Relaxed structures from a DFT study of these cases:
- a Si dangling bond (backed by one Ge, one O and one Si) with As in place of the Si near the interface of HfO2/SiO2 on Si0.75Ge0.25(001) strained to Si
- a Si dangling bond (backed by one Ge, one O and one Si) near the interface of HfO2/SiO2 on Si0.75Ge0.25(001) strained to Si

They can include metastable forms and reference structures, such as a clean host or a free molecule. Learned potentials proposed many of the starting structures, and made any amorphous part.

A periodic cell (AsGe22H3Hf33O130Si99, charge -2), relaxed in r2SCAN:
288
Lattice="10.8885 0 0 0 10.8885 0 1.0626 -0.3853 38.1647" pbc="T T T"
O 2.888 2.802 0.071
O 8.361 8.17 0.114
Si 4.093 3.902 0.223
Si 9.522 9.311 0.194
Si 1.64 1.788 0.347
Si 2.051 7.105 0.295
Si 4.124 9.431 0.298
Si 7.252 7.021 0.414
Si 7.549 1.845 0.496
Si 9.195 3.618 0.498
Si 0.3 8.195 1.503
Ge 2.885 0.103 1.563
Si 8.572 0.098 1.643
Si 5.731 2.827 1.621
Si 3.128 5.555 1.641
Ge 5.648 8.232 1.651
Ge 0.124 2.81 1.785
Ge 8.363 5.44 1.751
Si 4.356 1.429 2.961
Ge 1.624 4.267 3.018
Si 9.872 6.85 2.978
Si 1.577 9.571 2.992
Ge 7.084 9.666 2.994
Si 4.393 6.853 3.127
Si 9.824 1.343 3.192
Si 6.976 4.142 3.156
Si 5.683 0.102 4.402
Ge 3.001 2.794 4.387
Ge 8.472 8.219 4.378
Si 2.977 8.253 4.395
Si 0.323 0.013 4.495
Si 8.414 2.771 4.458
Si 5.717 5.529 4.539
Si 0.279 5.58 4.454
Si 1.656 1.426 5.836
Si 7.045 1.427 5.795
Si 4.33 4.164 5.821
Si 9.817 4.168 5.798
Si 1.642 6.919 5.802
Si 4.354 9.606 5.797
Si 9.812 9.581 5.811
Si 7.11 6.889 5.856
Si 3.041 0.104 7.203
Ge 8.435 0.068 7.183
Si 0.291 2.813 7.189
Ge 5.686 2.784 7.193
Ge 2.99 5.545 7.211
Si 8.498 5.542 7.199
Ge 0.259 8.225 7.222
Si 5.73 8.26 7.204
Si 4.362 1.433 8.636
Si 9.819 1.46 8.555
Si 1.63 4.168 8.603
Ge 7.095 4.192 8.572
Si 4.407 6.884 8.604
Si 9.806 6.866 8.648
Si 7.086 9.593 8.61
Ge 1.646 9.65 8.606
Si 5.771 0.094 9.981
Si 11.124 0.131 9.962
Ge 8.441 2.771 9.996
Si 3.044 2.866 9.973
Si 0.288 5.511 10.002
Si 5.762 5.545 9.996
Ge 3.024 8.224 10.009
Si 8.453 8.261 10.001
Si 1.621 1.518 11.244
Si 9.777 4.181 11.349
Si 4.448 9.617 11.321
Si 4.451 4.184 11.404
Si 1.628 6.859 11.405
Si 7.124 6.882 11.379
Si 9.787 9.664 11.377
Si 7.085 1.414 11.452
Ge 3.035 0.164 12.55
Ge 11.113 2.789 12.695
Si 3.062 5.553 12.743
Si 11.127 8.249 12.713
Ge 8.482 5.531 12.831
Ge 5.761 8.238 12.776
Si 8.424 0.067 12.856
Si 5.795 2.811 12.853
Si 1.725 9.615 13.885
Ge 1.603 4.247 14.037
Si 4.365 1.398 14.106
Si 9.832 1.401 14.193
Si 4.31 6.945 14.196
Si 9.956 6.878 14.201
Si 7.168 4.131 14.318
Ge 7.108 9.574 14.364
Si 0.626 0.182 15.313
Si 2.685 2.547 15.258
As 0.903 6.101 15.367
Si 3.327 8.783 15.364
Si 5.114 10.463 15.429
Si 5.907 5.798 15.479
Si 8.328 7.866 15.635
Si 8.791 2.906 15.671
O 1.656 1.372 15.764
O 7.106 6.819 15.929
O 3.15 3.264 16.636
O 9.831 3.748 16.585
O 7.888 1.965 16.694
O 11.243 10.225 16.704
H 5.377 0.009 16.832
O 5.118 5.46 16.877
O 2.57 8.687 16.855
O 8.91 8.194 17.143
Si 1.304 9.312 17.672
O 6.05 3.285 17.957
O 9.855 5.871 17.982
Si 2.47 3.377 18.108
O 0.929 3.823 18.104
Si 7.485 2.546 18.154
Si 10.163 4.258 18.234
Si 5.136 4.583 18.223
Si 9.793 7.436 18.288
O 11.253 8.164 18.339
O 8.722 3.413 18.749
O 2.671 1.919 18.799
O 3.624 4.344 18.796
O 1.94 10.226 18.861
O 7.095 1.353 19.16
O 5.969 5.378 19.386
Si 2.032 0.738 19.665
O 9.048 7.646 19.764
O 11.406 1.229 20.018
O 10.459 4.533 19.985
O 6.617 9.907 20.177
Si 7.433 0.42 20.4
O 9.055 0.238 20.467
Si 6.295 5.102 20.929
O 2.868 0.533 21.04
Si 10.305 0.992 21.138
Si 9.196 7.901 21.343
O 7.741 4.606 21.44
Hf 5.926 8.689 21.515
O 5.197 4.064 21.557
O 6.19 6.581 21.612
Hf 9.76 4.422 21.69
O 10.286 8.944 21.738
O 7.065 1.05 21.838
O 3.179 5.71 21.812
O 9.941 2.37 21.995
O 4.032 8.203 22.039
O 9.401 6.504 22.224
O 7.813 8.382 22.164
O 2.779 3.092 22.317
Si 3.819 4.313 22.326
O 1.447 7.635 22.32
O 10.936 0.248 22.448
Si 2.919 7.135 22.516
O 5.299 10.224 22.747
Hf 3.1 0.974 22.929
O 11.23 4.714 23.195
Hf 7.546 6.449 23.342
Hf 11.499 9.216 23.267
O 2.507 9.91 23.456
Hf 6.508 0.77 23.705
O 4.853 1.916 23.735
O 1.527 1.747 23.861
Hf 10.356 1.525 24.031
O 3.777 4.551 23.986
O 6.379 4.909 23.966
O 8.787 4.791 24.14
O 5.817 7.53 24.101
O 8.332 1.913 24.161
O 3.264 7.157 24.194
Hf 1.775 3.77 24.27
Hf 4.37 9.118 24.265
Hf 10.359 5.982 24.766
O 8.615 7.356 24.844
O 11.366 7.814 24.802
O 10.57 10.596 24.862
Hf 7.457 3.553 25.136
Hf 4.985 5.882 25.108
O 6.16 10.062 25.053
O 3.672 0.287 25.212
O 10.942 3.021 25.381
O 1.304 5.442 25.528
O 6.514 1.6 25.712
Hf 4.483 2.165 25.858
O 2.651 2.968 26.025
O 5.531 3.967 26.103
Hf 2.068 7.266 26.124
O 3.646 8.711 26.173
O 6.617 6.249 26.464
O 3.68 5.972 26.633
O 8.556 9.721 26.631
O 9.75 5.983 26.686
Hf 8.253 7.523 26.838
Hf 10.471 10.387 26.905
Hf 6.78 10.605 26.896
O 1.408 0.736 27.001
O 7.937 3.716 27.045
O 1.227 9.089 27.001
Hf 2.975 10.43 27.034
O 9.879 1.415 27.192
Hf 0.889 2.678 27.266
O 4.621 0.871 27.512
O 6.44 8.79 27.704
Hf 6.453 4.876 28.017
O 9.928 7.915 28.124
O 1.849 6.843 28.189
O 7.219 1.095 28.345
O 10.345 3.889 28.319
Hf 8.827 2.473 28.51
O 2.191 3.757 28.451
O 4.849 3.644 28.63
Hf 3.321 5.444 28.616
O 7.989 6.129 28.653
Hf 9.923 5.844 28.833
O 5.168 6.365 28.982
O 2.73 9.666 29.001
O 10.569 10.302 29.013
Hf 11.666 8.487 29.1
Hf 5.549 1.844 29.346
O 0.889 1.84 29.506
O 7.253 3.443 29.547
Hf 5.732 8.296 29.526
O 5.357 10.452 29.81
O 3.685 1.471 30.059
O 11 6.926 30.245
Hf 2.325 2.949 30.334
O 9.236 1.85 30.41
O 2.848 5.098 30.516
O 7.348 8.186 30.518
Hf 10.859 0.465 30.717
Hf 3.547 10.322 30.657
O 9.509 4.624 30.88
O 4.368 8.438 31.033
O 0.901 9.337 31.018
O 5.823 2.472 31.387
Hf 7.897 3.222 31.526
O 1.91 0.825 31.764
O 1.034 3.658 31.803
Si 10.551 4.474 32.094
Si 7.684 8.394 32.083
O 3.486 3.373 32.209
O 7.058 4.911 32.23
Hf 11.139 7.847 32.271
O 9.856 0.075 32.425
O 2.37 7.19 32.404
O 9.147 7.837 32.352
O 7.437 9.94 32.469
Hf 2.484 5.163 32.601
Si 4.809 2.584 32.664
O 11.211 5.791 32.748
O 7.789 1.696 32.779
O 6.481 7.577 32.907
O 3.195 9.82 32.85
Si 8.387 0.236 33.076
Si 2.724 0.457 33.144
O 4.231 1.11 33.05
O 4.713 5.926 33.095
Hf 4.036 7.931 33.096
O 9.749 3.57 33.215
Si 6.363 5.923 33.246
O 5.43 3.306 33.991
O 11.191 8.701 34.066
O 1.921 0.768 34.477
O 2.422 5.192 34.569
O 8.25 0.062 34.703
O 7.182 5.835 34.658
Si 9.978 3.43 34.873
O 3.401 7.606 34.958
O 11.506 2.876 35.212
O 8.785 2.504 35.41
O 9.635 4.912 35.411
O 9.257 7.471 35.386
O 3.486 2.547 35.478
Si 5.114 2.8 35.529
Si 10.758 8.138 35.509
Si 1.958 1.957 35.594
Si 8.489 6.062 35.617
Si 2.434 6.444 35.594
Si 7.805 1.238 35.72
O 6.192 1.565 35.668
O 11.812 6.968 35.875
O 10.835 9.224 36.746
O 5.464 3.806 36.765
O 1.882 1.284 37.064
O 2.868 5.899 37.065
O 7.894 6.002 37.125
O 8.143 0.791 37.225
H 10.751 3.668 37.342
H 5.84 9.622 37.256
O 4.082 7.944 37.962

A periodic cell (AsGe22H3Hf33O130Si99, charge -1, net moment 1 μB), relaxed in r2SCAN:
288
Lattice="10.8885 0 0 0 10.8885 0 1.0626 -0.3853 38.1647" pbc="T T T"
O 2.88 2.796 0.09
O 8.352 8.164 0.135
Si 4.087 3.894 0.224
Si 9.517 9.302 0.197
Si 1.631 1.78 0.343
Si 2.043 7.095 0.292
Si 4.117 9.425 0.299
Si 7.245 7.011 0.414
Si 7.544 1.837 0.492
Si 9.188 3.61 0.498
Si 0.293 8.181 1.506
Ge 2.875 0.095 1.563
Si 8.565 0.09 1.643
Si 5.725 2.817 1.62
Si 3.118 5.547 1.643
Ge 5.638 8.22 1.651
Ge 0.114 2.798 1.784
Ge 8.354 5.429 1.752
Si 4.347 1.418 2.959
Ge 1.611 4.256 3.017
Si 9.863 6.835 2.98
Si 1.569 9.56 2.991
Ge 7.075 9.657 2.99
Si 4.383 6.844 3.128
Si 9.814 1.333 3.193
Si 6.967 4.131 3.156
Si 5.674 0.091 4.4
Ge 2.991 2.785 4.382
Si 2.968 8.244 4.396
Ge 8.462 8.208 4.373
Si 0.314 0.002 4.493
Si 8.402 2.759 4.457
Si 5.707 5.519 4.537
Si 0.265 5.562 4.46
Si 1.649 1.415 5.831
Si 7.035 1.415 5.793
Si 9.8 4.149 5.807
Si 4.319 4.153 5.816
Si 1.63 6.906 5.798
Si 4.346 9.596 5.797
Si 9.802 9.569 5.806
Si 7.101 6.879 5.851
Si 3.032 0.096 7.2
Ge 8.425 0.055 7.178
Si 0.281 2.79 7.193
Ge 5.673 2.773 7.187
Ge 2.979 5.534 7.205
Si 8.479 5.53 7.202
Ge 0.247 8.211 7.215
Si 5.724 8.248 7.202
Si 4.354 1.424 8.633
Si 9.807 1.434 8.563
Si 1.62 4.155 8.597
Ge 7.072 4.177 8.576
Si 4.396 6.872 8.595
Si 9.792 6.856 8.643
Ge 1.635 9.638 8.594
Si 7.078 9.586 8.607
Si 5.766 0.089 9.978
Si 11.116 0.097 9.971
Ge 8.428 2.757 9.992
Si 3.028 2.853 9.97
Si 5.734 5.531 10.002
Si 11.165 5.498 9.992
Ge 3.027 8.227 9.993
Si 8.438 8.245 10.001
Si 1.613 1.496 11.236
Si 9.765 4.17 11.336
Si 4.442 9.616 11.317
Si 4.426 4.164 11.417
Si 1.629 6.855 11.371
Si 7.097 6.874 11.373
Si 9.769 9.634 11.398
Si 7.077 1.407 11.454
Ge 3.039 0.164 12.55
Ge 11.089 2.76 12.67
Si 3.06 5.573 12.732
Si 11.153 8.242 12.709
Ge 8.452 5.509 12.808
Ge 5.752 8.244 12.776
Si 8.417 0.064 12.869
Si 5.792 2.804 12.863
Si 1.729 9.627 13.893
Ge 1.608 4.194 13.992
Si 4.368 1.389 14.114
Si 9.825 1.402 14.201
Si 9.898 6.878 14.172
Si 4.317 6.95 14.205
Si 7.158 4.132 14.324
Ge 7.1 9.573 14.369
Si 0.618 0.187 15.321
Si 2.698 2.541 15.269
As 0.776 5.949 15.421
Si 3.329 8.793 15.382
Si 5.117 10.46 15.444
Si 5.903 5.796 15.496
Si 8.799 2.926 15.671
Si 8.314 7.882 15.651
O 1.654 1.378 15.754
O 7.106 6.82 15.924
O 3.138 3.287 16.63
O 9.846 3.799 16.552
O 7.904 1.98 16.689
O 11.241 10.232 16.708
O 2.545 8.665 16.848
H 5.363 -0.008 16.852
O 5.112 5.472 16.887
O 8.914 8.211 17.14
Si 1.303 9.325 17.686
O 6.057 3.299 17.937
O 9.886 5.902 17.945
Si 2.471 3.39 18.116
O 0.934 3.857 18.081
Si 7.489 2.559 18.152
Si 5.145 4.593 18.239
Si 10.168 4.286 18.256
Si 9.786 7.459 18.305
O 11.247 8.183 18.346
O 8.731 3.438 18.712
O 2.658 1.928 18.788
O 3.629 4.35 18.797
O 1.962 10.241 18.848
O 7.105 1.368 19.156
O 5.978 5.384 19.392
Si 2.036 0.747 19.674
O 9.029 7.654 19.76
O 11.406 1.222 20.014
O 10.455 4.558 19.974
O 6.615 9.92 20.172
Si 7.432 0.43 20.403
O 9.054 0.248 20.46
Si 6.321 5.102 20.938
O 2.878 0.543 21.038
Si 10.305 0.996 21.142
Si 9.192 7.917 21.346
O 7.761 4.552 21.392
Hf 5.937 8.702 21.525
O 5.209 4.076 21.558
O 6.25 6.588 21.609
Hf 9.764 4.433 21.699
O 10.314 8.935 21.707
O 7.064 1.063 21.836
O 3.189 5.714 21.808
O 9.956 2.382 21.988
O 4.047 8.199 22.016
O 9.377 6.51 22.205
O 7.83 8.425 22.178
O 2.793 3.097 22.314
Si 3.83 4.32 22.329
O 1.461 7.638 22.315
O 10.924 0.245 22.45
Si 2.933 7.14 22.512
O 5.299 10.236 22.748
Hf 3.112 0.981 22.937
O 11.236 4.727 23.196
Hf 11.508 9.214 23.261
Hf 7.558 6.486 23.377
O 2.513 9.913 23.446
Hf 6.516 0.78 23.71
O 4.861 1.926 23.739
O 1.531 1.752 23.852
Hf 10.362 1.527 24.039
O 3.784 4.56 23.986
O 6.391 4.93 23.956
O 8.795 4.812 24.136
O 5.827 7.55 24.098
O 8.34 1.927 24.154
O 3.28 7.168 24.188
Hf 1.782 3.776 24.269
Hf 4.374 9.134 24.273
Hf 10.371 5.985 24.788
O 11.382 7.813 24.797
O 8.641 7.38 24.86
O 10.579 10.598 24.862
Hf 7.463 3.565 25.133
Hf 4.992 5.891 25.107
O 6.166 10.072 25.055
O 3.675 0.292 25.205
O 10.949 3.031 25.377
O 1.32 5.445 25.533
O 6.525 1.61 25.712
Hf 4.492 2.173 25.864
O 2.659 2.972 26.02
O 5.539 3.976 26.089
Hf 2.08 7.273 26.128
O 3.655 8.719 26.176
O 6.632 6.253 26.455
O 3.692 5.98 26.632
O 8.562 9.732 26.638
O 9.761 5.985 26.698
Hf 8.261 7.538 26.857
Hf 10.479 10.396 26.908
Hf 6.784 10.61 26.903
O 1.415 0.743 26.999
O 7.945 3.722 27.041
O 1.232 9.093 27.001
Hf 2.979 10.437 27.038
O 9.887 1.425 27.188
Hf 0.895 2.685 27.268
O 4.63 0.87 27.508
O 6.456 8.787 27.705
Hf 6.462 4.883 28.014
O 9.931 7.919 28.134
O 1.859 6.849 28.19
O 7.226 1.101 28.345
O 10.351 3.894 28.323
O 2.201 3.758 28.45
Hf 8.833 2.478 28.51
O 4.859 3.642 28.614
Hf 3.328 5.447 28.617
O 7.992 6.136 28.655
Hf 9.927 5.845 28.845
O 5.175 6.365 28.98
O 2.733 9.673 29.002
O 10.576 10.307 29.012
Hf 11.672 8.491 29.103
Hf 5.557 1.85 29.346
O 0.893 1.844 29.504
O 7.258 3.449 29.546
Hf 5.739 8.296 29.529
O 5.364 10.45 29.803
O 3.693 1.475 30.058
O 11.01 6.928 30.249
Hf 2.329 2.95 30.335
O 9.24 1.855 30.41
O 2.857 5.098 30.515
O 7.353 8.183 30.522
Hf 10.864 0.469 30.718
Hf 3.557 10.325 30.656
O 9.512 4.63 30.883
O 4.374 8.44 31.035
O 0.901 9.341 31.021
O 5.828 2.477 31.387
Hf 7.901 3.225 31.526
O 1.915 0.831 31.762
O 1.038 3.663 31.802
Si 10.555 4.478 32.096
Si 7.688 8.396 32.087
O 3.489 3.374 32.211
O 7.062 4.912 32.233
Hf 11.142 7.85 32.273
O 9.86 0.078 32.425
O 2.373 7.194 32.406
O 9.15 7.84 32.359
O 7.439 9.943 32.467
Hf 2.489 5.166 32.599
Si 4.812 2.587 32.663
O 7.793 1.7 32.783
O 11.214 5.795 32.753
O 3.199 9.823 32.85
O 6.483 7.579 32.911
Si 8.39 0.238 33.073
Si 2.729 0.46 33.142
O 4.236 1.113 33.053
O 4.714 5.928 33.096
Hf 4.039 7.934 33.097
O 9.754 3.572 33.217
Si 6.364 5.925 33.246
O 5.43 3.308 33.995
O 11.194 8.699 34.073
O 1.923 0.769 34.476
O 2.424 5.188 34.569
O 8.253 0.061 34.702
O 7.181 5.835 34.662
Si 9.979 3.43 34.872
O 3.404 7.604 34.962
O 11.505 2.877 35.22
O 8.788 2.503 35.417
O 9.636 4.909 35.417
O 9.258 7.468 35.398
O 3.487 2.544 35.489
Si 5.114 2.797 35.527
Si 10.76 8.132 35.512
Si 1.958 1.956 35.591
Si 8.488 6.058 35.616
Si 2.436 6.44 35.591
Si 7.807 1.237 35.716
O 6.194 1.565 35.672
O 11.816 6.966 35.886
O 5.46 3.8 36.773
O 10.832 9.216 36.757
O 1.878 1.28 37.064
O 2.868 5.89 37.066
O 7.892 5.994 37.128
O 8.14 0.785 37.224
H 10.752 3.668 37.348
H 5.836 9.617 37.261
O 4.072 7.94 37.972

A periodic cell (AsGe22H3Hf33O130Si99, charge -1, net moment 1 μB), relaxed in r2SCAN:
288
Lattice="10.8885 0 0 0 10.8885 0 1.0626 -0.3853 38.1647" pbc="T T T"
O 2.841 2.767 0.073
O 8.311 8.133 0.121
Si 4.046 3.864 0.24
Si 9.474 9.271 0.218
Si 1.595 1.75 0.343
Si 1.998 7.061 0.312
Si 4.07 9.389 0.299
Si 7.205 6.982 0.419
Si 7.5 1.802 0.508
Si 9.138 3.567 0.506
Si 0.242 8.138 1.514
Ge 2.825 0.057 1.556
Si 8.513 0.051 1.65
Si 5.673 2.775 1.621
Ge 5.588 8.181 1.646
Ge 8.3 5.389 1.748
Si 3.068 5.508 1.652
Ge 0.067 2.754 1.779
Si 4.293 1.375 2.953
Ge 1.556 4.213 3.014
Si 9.808 6.788 2.976
Si 1.518 9.521 2.985
Ge 7.02 9.614 2.989
Si 6.91 4.091 3.149
Si 4.334 6.806 3.126
Si 9.767 1.291 3.189
Si 5.609 0.043 4.385
Ge 2.93 2.733 4.369
Si 8.344 2.711 4.432
Si 0.198 5.509 4.448
Si 2.911 8.2 4.378
Ge 8.403 8.155 4.36
Si 5.647 5.475 4.523
Si 0.258 10.841 4.478
Si 1.586 1.365 5.814
Si 6.974 1.369 5.764
Si 4.257 4.105 5.794
Si 9.729 4.095 5.79
Si 7.039 6.827 5.835
Si 1.564 6.856 5.767
Si 4.282 9.55 5.78
Si 9.743 9.517 5.784
Ge 8.355 0 7.136
Ge 5.606 2.716 7.148
Si 2.964 0.045 7.17
Si 0.204 2.728 7.159
Ge 2.905 5.481 7.164
Si 8.407 5.474 7.174
Ge 11.067 8.149 7.179
Si 5.654 8.192 7.166
Si 9.736 1.363 8.527
Si 1.538 4.103 8.548
Ge 6.991 4.123 8.543
Si 4.316 6.817 8.548
Si 4.291 1.37 8.593
Si 9.722 6.797 8.604
Si 7.005 9.534 8.563
Ge 1.568 9.572 8.551
Si 5.688 0.025 9.928
Si 11.032 0.006 9.916
Ge 8.35 2.689 9.935
Si 2.945 2.794 9.897
Si 11.093 5.446 9.941
Si 5.625 5.47 9.946
Si 8.361 8.184 9.939
Ge 2.965 8.171 9.95
Si 1.549 1.403 11.137
Si 9.692 4.107 11.263
Si 1.56 6.804 11.321
Si 6.986 6.829 11.285
Si 4.374 9.556 11.287
Si 6.999 1.335 11.394
Si 4.303 4.109 11.361
Si 9.69 9.543 11.357
Ge 2.955 0.103 12.5
Ge 11.027 2.655 12.536
Si 2.972 5.539 12.7
Ge 8.331 5.455 12.672
Ge 5.679 8.183 12.743
Si 11.094 8.17 12.677
Si 8.336 -0.024 12.795
Si 5.658 2.724 12.753
Ge 1.53 4.076 13.865
Si 1.643 9.59 13.872
Si 4.282 1.329 14.069
Si 9.761 1.319 14.073
Si 6.989 4.091 14.149
Si 9.759 6.792 14.057
Si 4.236 6.906 14.189
Ge 7.045 9.506 14.34
Si 2.629 2.505 15.217
Si 0.543 0.174 15.292
Si 8.734 2.998 15.318
Si 3.261 8.769 15.345
As 11.095 5.371 15.436
Si 5.847 5.744 15.434
Si 5.058 10.411 15.386
Si 8.272 7.802 15.607
O 1.566 1.374 15.743
O 9.81 4.115 15.863
O 7.066 6.739 15.886
O 8.168 2.212 16.649
O 3.058 3.303 16.57
O 11.188 10.245 16.707
H 5.297 -0.048 16.796
O 2.475 8.643 16.823
O 5.137 5.378 16.864
O 8.913 8.047 17.113
Si 1.276 9.358 17.671
Si 2.597 3.37 18.115
O 6.473 3.523 18.101
Si 7.868 2.7 18.156
O 1.073 3.957 18.247
O 10.043 5.898 18.194
Si 5.319 4.639 18.276
Si 9.795 7.489 18.359
O 11.222 8.249 18.387
O 2.692 1.893 18.745
O 9.229 3.446 18.68
O 3.828 4.212 18.791
Si 10.507 4.467 18.812
O 1.962 10.256 18.837
O 7.481 1.46 19.1
O 5.941 5.575 19.451
Si 2.069 0.748 19.677
O 9.009 7.738 19.793
O 0.567 1.268 20.05
O 6.672 10.054 20.141
Si 7.539 0.531 20.404
O 10.736 4.705 20.391
O 9.132 0.235 20.619
O 2.927 0.563 21.034
Si 6.383 5.176 20.959
Si 10.396 1.019 21.218
O 7.827 4.521 21.241
Si 9.196 7.978 21.387
Hf 5.999 8.783 21.465
O 5.28 4.144 21.594
O 6.377 6.644 21.674
O 7.071 1.205 21.791
O 3.249 5.744 21.829
O 10.36 8.941 21.767
Hf 9.715 4.448 21.986
O 4.146 8.217 22.047
O 10.032 2.4 22.067
O 9.321 6.565 22.239
O 7.853 8.553 22.216
O 2.846 3.13 22.327
O 1.548 7.683 22.317
Si 3.886 4.35 22.352
O 11.059 0.27 22.498
Si 3.012 7.172 22.535
O 5.403 10.256 22.731
Hf 3.142 1.022 22.943
O 11.287 4.8 23.311
Hf 0.694 9.223 23.291
O 2.588 9.942 23.449
Hf 7.579 6.619 23.491
Hf 6.582 0.838 23.682
O 4.904 1.94 23.731
O 1.59 1.802 23.901
O 3.84 4.581 24.012
O 6.465 4.992 23.983
Hf 10.435 1.528 24.117
O 8.855 4.852 24.116
O 8.407 1.969 24.163
O 3.344 7.192 24.21
O 5.878 7.599 24.205
Hf 1.843 3.815 24.336
Hf 4.44 9.182 24.285
O 11.459 7.817 24.826
Hf 10.426 6.02 24.894
O 8.725 7.44 24.947
O 10.634 10.59 24.896
O 6.217 10.137 25.049
Hf 5.036 5.91 25.148
O 3.714 0.323 25.217
Hf 7.498 3.592 25.173
O 10.994 3.059 25.421
O 1.376 5.468 25.629
O 6.576 1.661 25.698
Hf 4.533 2.184 25.866
O 2.71 3.002 26.067
O 5.583 3.999 26.098
Hf 2.153 7.305 26.174
O 3.713 8.758 26.19
O 6.695 6.262 26.486
O 3.755 6.01 26.671
O 8.598 9.759 26.682
O 9.787 5.985 26.77
Hf 6.809 -0.253 26.913
Hf 8.294 7.577 26.942
O 1.453 0.763 27.013
O 1.278 9.108 27.031
Hf 10.518 10.407 26.952
O 7.992 3.746 27.066
Hf 3.021 10.462 27.064
O 9.921 1.44 27.197
Hf 0.936 2.702 27.319
O 4.695 0.883 27.51
O 6.493 8.806 27.718
Hf 6.506 4.905 28.053
O 1.941 6.892 28.234
O 9.97 7.937 28.179
O 7.263 1.124 28.348
O 10.385 3.903 28.362
Hf 8.872 2.484 28.538
O 2.234 3.781 28.483
O 4.896 3.673 28.63
Hf 3.379 5.459 28.658
O 8.02 6.162 28.709
Hf 9.952 5.844 28.911
O 5.221 6.384 29.009
O 2.767 9.71 29.03
O 10.616 10.323 29.036
Hf 0.83 8.5 29.141
Hf 5.592 1.872 29.359
O 0.918 1.857 29.509
Hf 5.761 8.321 29.549
O 7.295 3.459 29.562
O 5.407 10.479 29.821
O 3.722 1.498 30.05
O 11.063 6.926 30.274
O 9.272 1.869 30.432
Hf 2.351 2.96 30.362
O 2.896 5.104 30.543
O 7.376 8.195 30.528
Hf 10.894 0.479 30.747
Hf 3.604 10.354 30.682
O 9.533 4.654 30.896
O 4.399 8.463 31.049
O 0.911 9.35 31.05
O 5.844 2.496 31.396
Hf 7.922 3.233 31.555
O 1.942 0.845 31.759
O 1.048 3.675 31.815
Si 10.569 4.491 32.118
Si 7.705 8.392 32.098
O 3.496 3.369 32.23
O 7.066 4.919 32.229
Hf 11.158 7.859 32.309
O 9.874 0.084 32.437
O 2.386 7.201 32.42
O 9.165 7.829 32.359
O 7.458 9.94 32.471
Hf 2.506 5.172 32.624
Si 4.827 2.59 32.675
O 7.798 1.692 32.783
O 11.227 5.801 32.782
O 6.493 7.579 32.913
O 3.203 9.826 32.859
O 4.256 1.103 33.034
Si 8.401 0.235 33.085
O 4.717 5.932 33.096
Hf 4.046 7.94 33.124
Si 2.741 0.465 33.15
O 9.744 3.575 33.214
Si 6.367 5.925 33.248
O 5.434 3.308 34.007
O 11.183 8.714 34.094
O 1.916 0.771 34.465
O 2.435 5.18 34.582
O 8.253 0.053 34.706
O 7.176 5.826 34.66
Si 9.968 3.422 34.881
O 3.406 7.592 34.975
O 11.497 2.873 35.207
O 8.774 2.493 35.41
O 9.627 4.903 35.415
O 9.247 7.457 35.393
O 3.478 2.532 35.474
Si 5.105 2.787 35.54
Si 10.745 8.128 35.53
Si 1.946 1.951 35.593
Si 8.478 6.049 35.624
Si 2.43 6.43 35.61
Si 7.795 1.225 35.724
O 6.182 1.55 35.662
O 11.808 6.958 35.869
O 5.44 3.78 36.788
O 10.811 9.197 36.777
O 1.853 1.261 37.051
O 2.835 5.86 37.076
O 7.865 5.973 37.121
O 8.118 0.763 37.223
H 10.691 3.612 37.346
H 5.785 9.575 37.254
O 4.018 7.907 37.975
